Relaxed crystal structures

GdRh3 (Pm-3m), relaxed in r2SCAN:
{"group": "Pm-3m", "cell": {"a": 4.033}, "sites": [["Gd", "1a", 0, 0, 0], ["Rh", "3c", 0, 0.5, 0.5]]}
